Relaxed structures from a DFT study of the reaction Ge-O + HF → Ge-F + H-O of one molecule with one Ge-O bond in amorphous GeO2

They can include metastable forms, forms that only their symmetry keeps from distorting, and reference structures, such as a clean host or a free molecule. Many lattices were held, and may come from another functional. Learned potentials proposed many of the starting structures, and made any amorphous part.

A cell of the film with the gas or its products, at a minimum along the reaction's path (1 F, 36 Ge, 1 H and 72 O atoms), relaxed in r2SCAN+rVV10:
110
Lattice="11.8712 0.3366 -0.1429 0.3368 11.5012 -0.1644 -0.1429 -0.1642 11.8324" pbc="T T T"
O 8.305 4.273 -0.1
Ge 5.842 9.595 -0.107
O 2.385 9.682 -0.087
O 5.587 3.556 0.034
F 2.658 4.566 0.141
Ge 3.196 8.159 0.219
O 3.112 1.989 0.362
O 10.53 2.651 0.458
Ge 8.904 5.782 0.627
H 1.738 4.131 0.77
O 4.829 8.473 0.781
O 7.318 9.82 0.769
O 7.743 1.8 0.924
Ge 11.9 11.241 0.932
O 10.234 11.567 1.321
Ge 6.462 2.905 1.389
O 1.096 3.459 1.405
O 7.617 6.601 1.479
O 2.421 7.289 1.51
Ge 11.21 3.791 1.624
O 10.33 5.297 1.601
Ge 2.025 1.872 1.697
O 0.792 0.653 1.774
O 12.108 9.8 1.935
O 4.775 5.746 2.021
Ge 8.664 1.024 2.205
O 5.369 1.906 2.323
O 9.315 8.798 2.354
Ge 7.851 9.757 2.438
O 7.069 4.116 2.516
Ge 6.464 5.746 2.545
Ge 3.457 6.656 2.776
Ge 10.907 9.1 3.023
O 8.075 11.401 2.995
O 11.621 3.249 3.239
O 2.777 1.769 3.277
O 9.079 2.28 3.333
O 11.459 7.46 3.327
O 4.178 8.001 3.64
O 6.684 9.291 3.634
Ge 4.411 2.25 3.732
O 2.213 5.791 3.704
O 6.6 6.482 4.13
O 4.37 3.954 4.214
Ge 10.384 2.79 4.369
Ge 5.768 8.028 4.372
Ge 0.962 6.766 4.478
O 10.679 10.072 4.487
O 1.683 8.338 4.843
O 5.093 1.428 5.143
O 9.85 4.276 5.132
O 10.949 1.627 5.544
O 7.15 3.442 5.561
Ge 3.857 4.422 5.839
O 0.263 6.059 5.93
O 3.983 6.162 5.852
O 2.186 4.018 6.089
O 5.563 8.42 6.069
Ge 10.485 9.803 6.216
Ge 8.588 4.081 6.329
O 2.448 10.697 6.33
Ge 5.959 2.399 6.35
Ge 1.787 9.085 6.413
O 9.443 8.392 6.462
O 9.835 11.284 6.947
O 4.808 3.554 7.031
Ge 1.06 4.958 7.039
O 8.282 5.666 6.989
Ge 4.413 7.435 6.976
O 12.046 9.501 6.962
Ge 10.203 1.408 7.141
O 9.063 2.746 7.416
O 6.684 1.331 7.531
O 2.951 8.271 7.48
Ge 9.1 7.103 7.608
O 2.142 1.614 7.685
O 0.051 3.707 7.721
Ge 2.9 11.446 7.859
O 1.907 5.867 8.278
O 5.228 6.686 8.308
O 4.526 10.965 8.337
O 11.365 1.493 8.444
O 10.56 6.603 8.463
Ge 0.805 2.34 8.578
O 7.965 7.695 8.787
Ge 7.178 1.805 9.169
O 6.723 3.507 9.274
O 1.908 10.985 9.254
Ge 6.417 7.249 9.46
O 0.756 8.315 9.57
Ge 1.536 6.738 9.746
O 3.961 1.765 9.817
O 8.787 1.764 9.938
Ge 4.724 0.228 10.021
O 10.358 4.154 9.986
O 3.928 4.32 9.953
O 6.453 0.515 10.101
O 1.37 2.891 10.13
Ge 10.623 5.891 10.077
O 5.953 8.787 10.121
Ge 1.215 9.822 10.336
Ge 5.62 4.338 10.369
O 6.369 5.923 10.621
O 3.057 7.047 10.568
O 0.398 5.823 10.745
Ge 3.037 2.967 10.773
Ge 9.366 3.059 10.946
O 11.722 10.895 11.019
O 9.445 6.619 11.182
O 4.776 10.876 11.366

A cell of the film with the gas or its products, at a minimum along the reaction's path (1 F, 36 Ge, 1 H and 72 O atoms), relaxed in r2SCAN+rVV10:
110
Lattice="11.8712 0.3366 -0.1429 0.3368 11.5012 -0.1644 -0.1429 -0.1642 11.8324" pbc="T T T"
O 5.691 3.643 -0.083
O 8.316 4.235 -0.101
Ge 5.882 9.618 -0.122
F 3.1 4.161 0.021
O 2.456 9.634 -0.034
Ge 3.246 8.098 0.218
O 2.633 1.348 0.51
O 10.495 2.615 0.532
Ge 8.905 5.76 0.594
O 4.899 8.412 0.705
O 7.335 9.87 0.786
O 7.643 1.775 0.966
Ge 11.767 11.226 1.06
Ge 6.41 2.961 1.337
O 10.057 11.481 1.279
O 1.114 3.305 1.384
O 10.377 5.314 1.505
O 7.623 6.562 1.468
O 2.448 7.187 1.464
Ge 11.279 3.817 1.605
O 11.95 9.659 1.852
Ge 1.757 1.737 1.979
O 4.782 5.698 2.024
O 5.108 2.093 2.14
Ge 8.598 1.032 2.235
O 0.493 0.555 2.278
O 7.041 4.09 2.54
O 9.188 8.736 2.521
Ge 7.793 9.793 2.477
Ge 6.473 5.735 2.551
Ge 3.427 6.552 2.772
Ge 10.835 9.011 3.048
O 8.021 11.427 3.069
O 9.077 2.289 3.332
O 11.59 3.422 3.301
O 2.715 1.713 3.446
O 11.419 7.39 3.368
O 6.496 9.346 3.535
O 4.1 7.923 3.63
Ge 4.36 2.283 3.701
O 2.176 5.742 3.732
O 6.598 6.525 4.112
O 4.314 3.962 4.26
Ge 5.699 8.037 4.327
Ge 10.359 2.848 4.369
Ge 0.935 6.722 4.51
O 10.754 10.053 4.478
O 1.665 8.293 4.885
O 5.216 1.413 4.988
O 9.808 4.289 5.202
O 10.919 1.645 5.512
O 7.115 3.493 5.604
Ge 3.84 4.379 5.911
O 0.223 6.026 5.962
O 4.01 6.117 5.951
O 5.505 8.463 6.014
O 2.161 4.019 6.177
Ge 10.515 9.765 6.194
Ge 5.974 2.334 6.295
Ge 8.556 4.074 6.4
O 9.524 8.311 6.376
Ge 1.789 9.069 6.439
O 2.417 10.703 6.371
O 9.8 11.231 6.888
O 4.747 3.372 7.022
Ge 4.439 7.458 6.991
O 12.053 9.486 7.002
Ge 10.161 1.354 7.082
Ge 1.021 4.96 7.099
O 8.29 5.646 7.108
O 9.026 2.686 7.435
O 6.715 1.278 7.483
O 2.974 8.291 7.511
Ge 9.176 7.094 7.593
O 2.123 1.648 7.781
O 0.016 3.713 7.802
Ge 2.528 -0.036 8.053
O 1.836 5.933 8.311
O 5.343 6.823 8.312
O 4.532 11.151 8.346
O 11.333 1.393 8.374
O 10.619 6.576 8.47
Ge 0.709 2.295 8.605
O 8.083 7.834 8.727
Ge 7.252 1.831 9.092
O 6.819 3.538 9.148
O 1.96 11.002 9.339
Ge 6.571 7.342 9.44
O 4.206 4.629 9.584
O 0.699 8.399 9.685
Ge 1.429 6.8 9.773
H 3.834 5.466 9.925
O 8.811 1.721 9.957
O 10.339 4.115 9.993
Ge 4.706 0.338 10.066
O 6.413 0.676 10.105
O 3.865 1.877 10.095
Ge 10.613 5.845 10.086
O 6.075 8.866 10.106
O 1.107 2.706 10.254
Ge 5.789 4.409 10.28
O 3.011 6.994 10.545
Ge 1.249 9.883 10.458
O 6.588 5.984 10.562
O 0.377 5.811 10.779
Ge 9.386 3.005 10.985
Ge 2.599 2.469 11.144
O 9.413 6.607 11.135
O 11.831 11.061 11.15
O 4.802 10.89 11.358

A cell of the film after the reaction (1 F, 36 Ge, 1 H and 72 O atoms), relaxed in r2SCAN+rVV10:
110
Lattice="11.8712 0.3366 -0.1429 0.3368 11.5012 -0.1644 -0.1429 -0.1642 11.8324" pbc="T T T"
O 5.658 3.653 -0.06
O 8.309 4.261 -0.095
Ge 5.872 9.609 -0.128
F 3.096 4.187 -0.021
O 2.466 9.649 -0.028
Ge 3.256 8.107 0.22
O 2.671 1.383 0.504
O 10.479 2.624 0.546
Ge 8.918 5.774 0.616
O 7.355 9.835 0.74
O 4.894 8.443 0.753
O 7.653 1.806 0.949
Ge 11.771 11.21 1.035
Ge 6.416 2.98 1.346
O 10.062 11.488 1.253
O 1.106 3.319 1.385
O 7.623 6.583 1.467
O 2.427 7.198 1.453
Ge 11.272 3.814 1.622
O 10.36 5.307 1.561
O 11.949 9.672 1.883
Ge 1.758 1.748 1.953
O 4.769 5.721 2.017
O 0.505 0.551 2.229
Ge 8.604 1.037 2.208
O 5.147 2.071 2.16
Ge 7.785 9.792 2.443
O 7.03 4.118 2.545
Ge 6.459 5.765 2.543
O 9.185 8.744 2.519
Ge 3.405 6.571 2.761
O 8.006 11.43 3.021
Ge 10.825 9.022 3.066
O 9.061 2.277 3.337
O 11.588 3.389 3.311
O 2.707 1.72 3.429
O 11.406 7.398 3.378
O 6.479 9.362 3.501
O 4.069 7.951 3.614
Ge 4.349 2.284 3.689
O 2.164 5.753 3.732
O 6.568 6.555 4.105
O 4.308 3.978 4.212
Ge 5.668 8.071 4.307
Ge 10.346 2.829 4.372
Ge 0.92 6.726 4.52
O 10.724 10.042 4.511
O 1.646 8.291 4.915
O 5.154 1.456 5.034
O 9.799 4.27 5.21
O 10.898 1.626 5.52
O 7.09 3.526 5.619
Ge 3.781 4.432 5.824
O 3.957 6.162 5.898
O 0.202 6.021 5.966
O 5.468 8.497 5.994
O 2.126 4.012 6.133
Ge 10.485 9.755 6.227
Ge 5.935 2.391 6.313
Ge 8.55 4.074 6.41
O 9.482 8.315 6.435
O 2.398 10.692 6.384
Ge 1.764 9.061 6.472
O 9.768 11.228 6.91
O 4.706 3.484 6.998
Ge 4.422 7.469 6.972
O 12.027 9.488 7.032
Ge 10.144 1.342 7.091
Ge 1.002 4.948 7.093
O 8.292 5.641 7.124
O 8.994 2.665 7.435
O 6.639 1.327 7.508
O 2.967 8.289 7.534
Ge 9.157 7.087 7.649
O 11.879 4.028 7.651
O 2.124 1.637 7.784
Ge 2.862 11.449 7.898
O 5.376 6.764 8.223
O 1.871 5.893 8.284
O 4.532 11.128 8.345
O 11.322 1.382 8.377
O 10.62 6.574 8.49
Ge 0.702 2.276 8.604
H 4.327 4.059 8.63
O 8.059 7.787 8.804
Ge 7.262 1.852 9.1
O 6.859 3.565 9.182
O 1.943 10.983 9.335
Ge 6.501 7.317 9.437
O 4.208 4.495 9.503
O 0.767 8.331 9.677
Ge 1.543 6.739 9.781
O 8.819 1.731 9.966
O 10.351 4.123 10.014
Ge 4.723 0.321 10.057
O 6.427 0.678 10.098
O 3.866 1.852 10.066
Ge 10.66 5.851 10.108
O 5.971 8.84 10.083
O 1.113 2.694 10.246
Ge 5.761 4.401 10.296
Ge 1.259 9.833 10.446
O 6.489 5.991 10.596
O 3.096 7.013 10.555
O 0.442 5.769 10.764
Ge 9.379 3.023 10.996
Ge 2.62 2.484 11.117
O 11.812 10.988 11.124
O 9.466 6.61 11.172
O 4.824 10.905 11.366

A cell of the film after the gas was taken out (36 Ge and 72 O atoms), relaxed in r2SCAN+rVV10:
108
Lattice="11.8712 0.3366 -0.1429 0.3368 11.5012 -0.1644 -0.1429 -0.1642 11.8324" pbc="T T T"
Ge 5.813 9.546 -0.159
O 8.324 4.32 -0.115
O 2.345 9.644 -0.089
O 5.703 3.437 0.091
Ge 3.172 8.129 0.179
O 10.586 2.661 0.339
O 3.249 2.199 0.488
Ge 8.963 5.775 0.692
O 7.332 9.659 0.66
O 4.797 8.453 0.752
O 7.885 1.794 1.029
Ge 12.007 11.264 0.996
O 1.139 3.543 1.372
O 2.438 7.162 1.426
O 1.075 0.579 1.524
Ge 6.553 2.845 1.47
Ge 11.291 3.76 1.539
O 7.657 6.584 1.541
Ge 2.017 2.028 1.717
O 10.324 5.213 1.694
O 10.482 11.731 1.686
O 4.811 5.681 1.976
O 0.343 9.466 2.119
O 9.422 8.798 2.194
Ge 7.877 9.609 2.328
Ge 8.681 0.963 2.362
O 5.455 1.859 2.407
O 7.152 4.091 2.555
Ge 6.485 5.696 2.566
Ge 3.471 6.582 2.718
O 8 11.251 2.892
Ge 10.955 9.105 2.996
O 11.507 2.951 3.091
O 2.783 1.827 3.287
O 11.482 7.458 3.311
O 4.181 7.95 3.56
O 6.774 9.105 3.567
O 8.884 2.046 3.714
Ge 4.418 2.263 3.745
O 2.224 5.761 3.681
O 4.393 3.981 4.202
O 6.53 6.381 4.177
Ge 5.747 7.962 4.348
Ge 10.363 2.711 4.363
Ge 0.984 6.749 4.454
O 10.615 10.031 4.47
O 1.707 8.318 4.841
O 9.876 4.255 5.054
O 5.058 1.469 5.189
O 11.051 1.667 5.596
O 7.089 3.541 5.568
Ge 3.818 4.442 5.806
O 3.87 6.187 5.838
O 0.264 6.04 5.899
O 2.156 3.982 6.05
O 5.509 8.412 6.026
Ge 8.601 4.098 6.249
Ge 10.43 9.783 6.202
Ge 5.928 2.474 6.36
Ge 1.731 9.062 6.415
O 2.306 10.71 6.357
O 9.334 8.431 6.52
O 8.331 5.679 6.929
O 11.98 9.404 6.936
O 9.821 11.289 6.912
O 4.752 3.611 7.037
Ge 1.059 4.944 7.011
Ge 4.364 7.437 6.957
Ge 10.181 1.412 7.117
O 9.044 2.756 7.338
O 6.645 1.401 7.537
O 2.929 8.305 7.491
Ge 9.077 7.1 7.637
O 2.087 1.615 7.739
O 0.044 3.738 7.763
Ge 2.806 11.429 7.879
O 1.928 5.873 8.225
O 5.196 6.635 8.251
O 4.444 10.912 8.299
O 11.282 1.506 8.481
O 10.559 6.67 8.49
Ge 0.728 2.335 8.603
O 7.938 7.547 8.882
Ge 7.086 1.864 9.185
O 6.513 3.533 9.298
O 1.849 11.003 9.313
Ge 6.332 7.193 9.456
O 0.719 8.322 9.55
Ge 1.531 6.756 9.684
O 3.981 1.71 9.763
O 8.702 1.848 9.906
O 10.32 4.195 9.908
Ge 4.73 0.145 9.954
O 6.445 0.477 10.047
O 5.859 8.762 10.045
Ge 10.642 5.914 10.086
O 1.311 2.795 10.197
O 3.753 4.328 10.362
Ge 1.139 9.814 10.368
Ge 5.521 4.325 10.521
O 3.057 7.073 10.493
Ge 2.989 2.77 10.736
O 0.448 5.789 10.69
O 6.193 5.944 10.696
Ge 9.367 3.101 10.911
O 11.637 10.823 11.098
O 9.537 6.626 11.273
O 4.776 10.856 11.332

A cell of the film with the gas or its products, at a minimum along the reaction's path (1 F, 36 Ge, 1 H and 72 O atoms), relaxed in r2SCAN+rVV10:
110
Lattice="11.8712 0.3366 -0.1429 0.3368 11.5012 -0.1644 -0.1429 -0.1642 11.8324" pbc="T T T"
Ge 5.859 9.511 -0.202
O 8.319 4.386 -0.148
O 2.398 9.712 -0.116
O 5.698 3.48 0.117
O 10.654 2.742 0.177
Ge 3.188 8.198 0.237
O 3.226 2.268 0.549
O 7.408 9.386 0.559
Ge 8.964 5.795 0.731
O 4.824 8.5 0.775
Ge 11.966 11.278 0.977
O 7.949 1.934 1.062
O 1.044 0.605 1.401
Ge 6.548 2.89 1.494
Ge 11.237 3.705 1.542
O 2.444 7.316 1.535
O 1.099 3.544 1.552
O 7.676 6.605 1.604
O 10.374 11.683 1.552
Ge 1.991 2.018 1.761
O 10.252 5.136 1.769
O 4.811 5.788 2.033
O 9.505 8.85 2.156
Ge 7.899 9.513 2.241
O 0.371 9.563 2.198
Ge 8.6 0.898 2.321
O 5.451 1.867 2.385
O 7.133 4.12 2.6
Ge 6.481 5.731 2.617
O 7.764 11.215 2.584
Ge 3.502 6.723 2.802
O 11.254 2.577 2.904
Ge 10.981 9.171 3.048
O 2.787 1.734 3.307
O 11.423 7.515 3.409
O 4.27 8.078 3.619
O 6.979 9.026 3.635
Ge 4.416 2.233 3.736
O 2.289 5.848 3.74
O 8.772 1.718 3.873
F 11.891 5.049 3.97
O 4.369 3.954 4.167
O 6.533 6.37 4.244
Ge 10.277 2.472 4.316
H 10.994 4.908 4.379
Ge 5.835 7.992 4.409
Ge 0.948 6.717 4.49
O 10.549 10.129 4.483
O 1.653 8.351 4.795
O 9.846 4.126 4.855
O 5.13 1.474 5.164
O 11.086 1.658 5.632
O 7.105 3.634 5.553
Ge 3.833 4.472 5.764
O 3.973 6.211 5.791
O 2.166 4.068 6.054
O 0.389 6.287 6.128
O 5.587 8.434 6.091
Ge 8.646 4.158 6.174
Ge 10.438 9.889 6.226
Ge 5.962 2.522 6.323
O 2.39 10.717 6.339
Ge 1.742 9.088 6.365
O 9.334 8.559 6.596
O 8.577 5.807 6.686
Ge 4.386 7.454 6.949
O 12.01 9.574 6.935
O 4.756 3.622 6.993
O 9.797 11.373 6.959
Ge 1.133 5.023 7.087
Ge 10.197 1.472 7.161
O 9.108 2.868 7.288
O 2.917 8.282 7.441
O 6.71 1.481 7.505
Ge 9.146 7.166 7.638
O 2.093 1.636 7.746
O 0.085 3.795 7.761
Ge 2.809 11.444 7.88
O 5.176 6.617 8.251
O 4.445 10.937 8.331
O 2.055 5.806 8.356
O 11.284 1.593 8.524
O 10.608 6.804 8.542
Ge 0.756 2.39 8.613
O 7.955 7.381 8.895
Ge 7.068 1.932 9.171
O 6.466 3.588 9.301
O 1.818 11.033 9.294
Ge 6.319 7.175 9.444
O 0.81 8.318 9.526
O 3.959 1.718 9.818
O 8.699 1.94 9.841
O 10.245 4.33 9.809
Ge 1.594 6.749 9.754
Ge 4.742 0.17 9.977
O 6.453 0.534 10.024
O 5.854 8.767 9.98
Ge 10.65 6.011 10.121
O 1.308 2.836 10.22
O 3.733 4.35 10.397
Ge 1.16 9.821 10.357
Ge 5.497 4.366 10.552
O 3.094 7.067 10.601
O 0.459 5.825 10.745
O 6.156 5.986 10.735
Ge 2.977 2.796 10.782
Ge 9.366 3.202 10.836
O 11.625 10.749 11.092
O 9.596 6.679 11.376
O 4.882 10.87 11.364

A cell of the film with the gas or its products, at a minimum along the reaction's path (1 F, 36 Ge, 1 H and 72 O atoms), relaxed in r2SCAN+rVV10:
110
Lattice="11.8712 0.3366 -0.1429 0.3368 11.5012 -0.1644 -0.1429 -0.1642 11.8324" pbc="T T T"
Ge 5.844 9.542 -0.185
O 8.355 4.349 -0.108
O 2.382 9.641 -0.094
O 5.744 3.431 0.092
Ge 3.209 8.121 0.147
O 10.611 2.685 0.34
O 3.269 2.23 0.52
O 7.371 9.638 0.623
Ge 8.989 5.79 0.723
O 4.831 8.445 0.726
Ge 12.039 11.277 1.007
O 7.926 1.815 1.057
O 1.15 3.562 1.412
O 2.462 7.141 1.375
O 1.112 0.589 1.516
Ge 6.585 2.86 1.486
O 7.663 6.608 1.534
Ge 11.301 3.757 1.569
Ge 2.034 2.047 1.744
O 10.51 11.729 1.7
O 10.329 5.207 1.754
O 4.841 5.68 1.943
O 9.479 8.831 2.149
O 0.393 9.491 2.155
Ge 7.902 9.587 2.295
Ge 8.702 0.952 2.38
O 5.484 1.875 2.42
O 7.19 4.112 2.559
Ge 6.509 5.712 2.574
Ge 3.496 6.579 2.676
O 8.008 11.229 2.868
Ge 10.976 9.154 3.004
O 11.526 2.886 3.086
O 2.806 1.835 3.309
O 11.489 7.485 3.352
O 4.163 7.971 3.514
O 6.784 9.066 3.508
O 2.236 5.777 3.646
O 8.916 1.994 3.763
Ge 4.443 2.282 3.754
H 10.025 6.716 3.824
F 9.125 6.655 4.132
O 4.412 4.005 4.191
O 6.419 6.357 4.196
Ge 5.724 7.975 4.316
Ge 10.414 2.643 4.388
Ge 1.037 6.768 4.462
O 10.605 10.042 4.488
O 1.723 8.348 4.842
O 9.983 4.199 5.081
O 5.09 1.503 5.2
O 7.152 3.553 5.55
O 11.102 1.605 5.624
Ge 3.848 4.469 5.798
O 3.829 6.217 5.836
O 0.291 6.028 5.876
O 2.192 3.977 6.043
O 5.48 8.456 5.986
Ge 8.667 4.101 6.236
Ge 10.432 9.791 6.225
Ge 5.977 2.514 6.356
Ge 1.744 9.088 6.422
O 2.312 10.737 6.369
O 9.327 8.467 6.582
Ge 4.37 7.466 6.94
O 11.992 9.397 6.931
O 4.807 3.665 7.025
Ge 1.086 4.936 6.999
O 8.389 5.658 6.955
O 9.838 11.292 6.952
Ge 10.213 1.408 7.146
O 9.079 2.755 7.337
O 6.67 1.435 7.54
O 2.942 8.332 7.497
Ge 9.11 7.094 7.651
O 2.113 1.634 7.759
O 0.074 3.741 7.767
Ge 2.831 11.446 7.892
O 1.946 5.887 8.201
O 5.239 6.653 8.203
O 4.471 10.935 8.3
O 11.308 1.515 8.514
O 10.599 6.694 8.506
Ge 0.752 2.345 8.626
O 7.979 7.496 8.921
Ge 7.11 1.893 9.189
O 6.525 3.556 9.306
O 1.871 11.014 9.322
Ge 6.347 7.192 9.441
O 0.739 8.335 9.546
Ge 1.554 6.768 9.662
O 3.991 1.719 9.786
O 8.723 1.877 9.915
O 10.346 4.22 9.906
Ge 4.758 0.162 9.959
O 6.471 0.501 10.045
O 5.877 8.771 10.012
Ge 10.678 5.934 10.1
O 1.324 2.804 10.223
O 3.764 4.338 10.386
O 3.092 7.09 10.448
Ge 1.168 9.818 10.374
Ge 5.532 4.335 10.536
O 0.491 5.799 10.686
O 6.18 5.963 10.696
Ge 3.002 2.781 10.76
Ge 9.393 3.132 10.913
O 11.668 10.818 11.116
O 9.606 6.636 11.324
O 4.813 10.861 11.331

A cell of the film with the gas or its products, at a minimum along the reaction's path (1 F, 36 Ge, 1 H and 72 O atoms), relaxed in r2SCAN+rVV10:
110
Lattice="11.8712 0.3366 -0.1429 0.3368 11.5012 -0.1644 -0.1429 -0.1642 11.8324" pbc="T T T"
Ge 5.834 9.623 -0.181
O 8.314 4.386 -0.144
O 2.366 9.709 -0.135
O 5.712 3.458 0.083
Ge 3.188 8.2 0.153
O 10.629 2.755 0.308
O 3.27 2.244 0.501
Ge 8.98 5.807 0.697
O 4.821 8.508 0.706
O 7.317 9.799 0.685
Ge 12 11.343 1.007
O 7.943 1.917 1.083
O 1.14 3.572 1.399
O 1.129 0.597 1.465
Ge 6.566 2.924 1.485
O 7.702 6.672 1.524
O 2.471 7.297 1.451
Ge 11.299 3.799 1.599
Ge 2.025 2.065 1.721
O 10.124 0.281 1.846
O 10.251 5.19 1.763
O 4.873 5.842 1.962
O 0.37 9.556 2.142
O 9.438 8.929 2.175
Ge 7.895 9.728 2.341
Ge 8.707 1.065 2.42
O 5.48 1.907 2.4
O 7.154 4.183 2.559
Ge 6.532 5.806 2.562
Ge 3.549 6.748 2.725
O 7.998 11.363 2.922
O 11.418 2.699 2.981
Ge 10.98 9.158 2.988
O 11.426 7.486 3.211
O 2.796 1.845 3.288
O 2.427 5.77 3.634
O 4.237 8.113 3.593
O 6.846 9.198 3.614
Ge 4.433 2.282 3.738
O 8.88 2.091 3.833
F 0.212 4.739 3.796
O 4.441 3.997 4.184
Ge 0.858 6.371 4.214
O 6.589 6.483 4.175
Ge 10.422 2.706 4.388
Ge 5.805 8.06 4.381
O 10.673 10.034 4.499
O 1.591 7.866 4.974
O 9.958 4.264 5.13
O 5.078 1.482 5.175
H 11.117 5.539 5.474
O 11.1 1.678 5.637
O 7.071 3.604 5.602
Ge 3.845 4.529 5.75
O 4.081 6.247 5.796
O 11.82 6.183 5.802
O 2.139 4.2 5.975
O 5.59 8.494 6.07
Ge 10.456 9.753 6.218
O 2.256 10.537 6.247
Ge 8.604 4.084 6.275
Ge 5.898 2.511 6.36
Ge 1.7 8.863 6.379
O 9.326 8.425 6.535
O 8.396 5.686 6.915
O 9.836 11.262 6.915
O 4.675 3.616 7.005
Ge 4.447 7.489 6.968
O 11.978 9.318 6.98
Ge 10.187 1.383 7.128
Ge 1.026 4.918 7.094
O 9.043 2.725 7.329
O 6.624 1.45 7.538
O 2.983 8.309 7.497
O 2.046 1.488 7.641
Ge 9.111 7.101 7.666
O 0.095 3.641 7.791
Ge 2.766 11.288 7.758
O 1.831 6.032 8.15
O 4.426 10.893 8.222
O 5.247 6.672 8.274
O 11.252 1.465 8.52
O 10.607 6.666 8.49
Ge 0.764 2.208 8.608
O 8.004 7.48 8.955
Ge 7.058 1.902 9.193
O 1.81 10.94 9.217
O 6.482 3.575 9.287
Ge 6.369 7.217 9.493
O 3.962 1.724 9.709
Ge 1.501 6.785 9.711
O 0.626 8.311 9.654
O 10.25 4.215 9.836
Ge 4.696 0.152 9.872
O 8.661 1.88 9.935
O 6.41 0.49 10.009
O 5.949 8.815 10.04
Ge 10.661 5.899 10.085
O 1.334 2.728 10.18
O 3.742 4.341 10.353
Ge 1.102 9.842 10.369
Ge 5.512 4.365 10.53
O 3.043 7.1 10.485
Ge 3.009 2.769 10.736
O 0.489 5.699 10.657
O 6.167 5.985 10.739
Ge 9.356 3.14 10.916
O 11.627 10.885 11.108
O 9.633 6.644 11.313
O 4.735 10.879 11.257

A cell of the film after the reaction (1 F, 36 Ge, 1 H and 72 O atoms), relaxed in r2SCAN+rVV10:
110
Lattice="11.8712 0.3366 -0.1429 0.3368 11.5012 -0.1644 -0.1429 -0.1642 11.8324" pbc="T T T"
Ge 5.838 9.616 -0.19
O 8.314 4.393 -0.147
O 2.372 9.707 -0.128
O 5.71 3.467 0.09
Ge 3.196 8.199 0.157
O 10.637 2.762 0.297
O 3.272 2.229 0.502
Ge 8.985 5.81 0.696
O 4.83 8.508 0.709
O 7.33 9.796 0.661
Ge 11.996 11.34 1.011
O 7.956 1.943 1.089
O 1.143 3.565 1.41
O 1.127 0.59 1.484
Ge 6.573 2.945 1.49
O 7.702 6.685 1.508
O 2.469 7.296 1.45
Ge 11.299 3.796 1.597
Ge 2.028 2.057 1.724
O 10.113 0.281 1.834
O 10.25 5.187 1.766
O 4.87 5.853 1.97
O 0.359 9.552 2.144
O 9.427 8.926 2.195
Ge 7.888 9.737 2.325
Ge 8.707 1.075 2.423
O 5.494 1.919 2.403
O 7.159 4.207 2.561
Ge 6.533 5.83 2.555
Ge 3.539 6.75 2.733
O 7.987 11.373 2.904
O 11.401 2.694 2.978
Ge 10.974 9.155 2.997
O 11.415 7.482 3.214
O 2.804 1.845 3.29
O 2.414 5.766 3.633
O 4.217 8.115 3.604
O 6.796 9.232 3.571
Ge 4.44 2.286 3.736
F 0.202 4.735 3.805
O 8.876 2.081 3.851
O 4.443 4.001 4.184
Ge 0.847 6.368 4.217
O 6.603 6.515 4.165
Ge 10.417 2.711 4.393
Ge 5.798 8.079 4.37
O 10.681 10.033 4.51
O 1.583 7.866 4.97
O 9.954 4.267 5.136
O 5.081 1.484 5.174
H 11.119 5.541 5.481
O 11.104 1.686 5.641
O 7.069 3.608 5.607
Ge 3.845 4.529 5.75
O 4.082 6.248 5.788
O 11.822 6.185 5.806
O 2.14 4.198 5.978
O 5.59 8.506 6.062
Ge 10.458 9.749 6.228
O 2.233 10.537 6.25
Ge 8.602 4.085 6.283
Ge 5.898 2.512 6.361
Ge 1.694 8.858 6.378
O 9.32 8.427 6.541
O 8.396 5.688 6.923
O 9.845 11.26 6.922
O 4.674 3.618 7.006
Ge 4.45 7.492 6.956
O 11.975 9.295 6.99
Ge 10.191 1.384 7.129
Ge 1.03 4.92 7.098
O 9.042 2.722 7.331
O 6.624 1.448 7.536
O 2.987 8.311 7.489
O 2.047 1.484 7.645
Ge 9.112 7.102 7.673
O 0.1 3.646 7.8
Ge 2.762 11.283 7.757
O 1.837 6.038 8.149
O 4.426 10.885 8.208
O 5.258 6.669 8.254
O 11.255 1.466 8.521
O 10.612 6.669 8.491
Ge 0.766 2.208 8.611
O 8.01 7.477 8.967
Ge 7.06 1.893 9.192
O 1.818 10.931 9.221
O 6.484 3.566 9.289
Ge 6.367 7.211 9.486
O 3.974 1.713 9.708
Ge 1.51 6.779 9.717
O 0.629 8.303 9.668
O 10.24 4.219 9.826
Ge 4.703 0.137 9.858
O 8.661 1.876 9.94
O 6.418 0.47 9.996
O 5.94 8.807 10.029
Ge 10.667 5.897 10.084
O 1.338 2.714 10.186
O 3.74 4.326 10.347
Ge 1.108 9.837 10.376
Ge 5.509 4.359 10.526
O 3.051 7.096 10.489
Ge 3.015 2.751 10.735
O 0.497 5.684 10.651
O 6.157 5.981 10.731
Ge 9.354 3.143 10.913
O 11.634 10.886 11.11
O 4.737 10.868 11.243
O 9.649 6.645 11.318
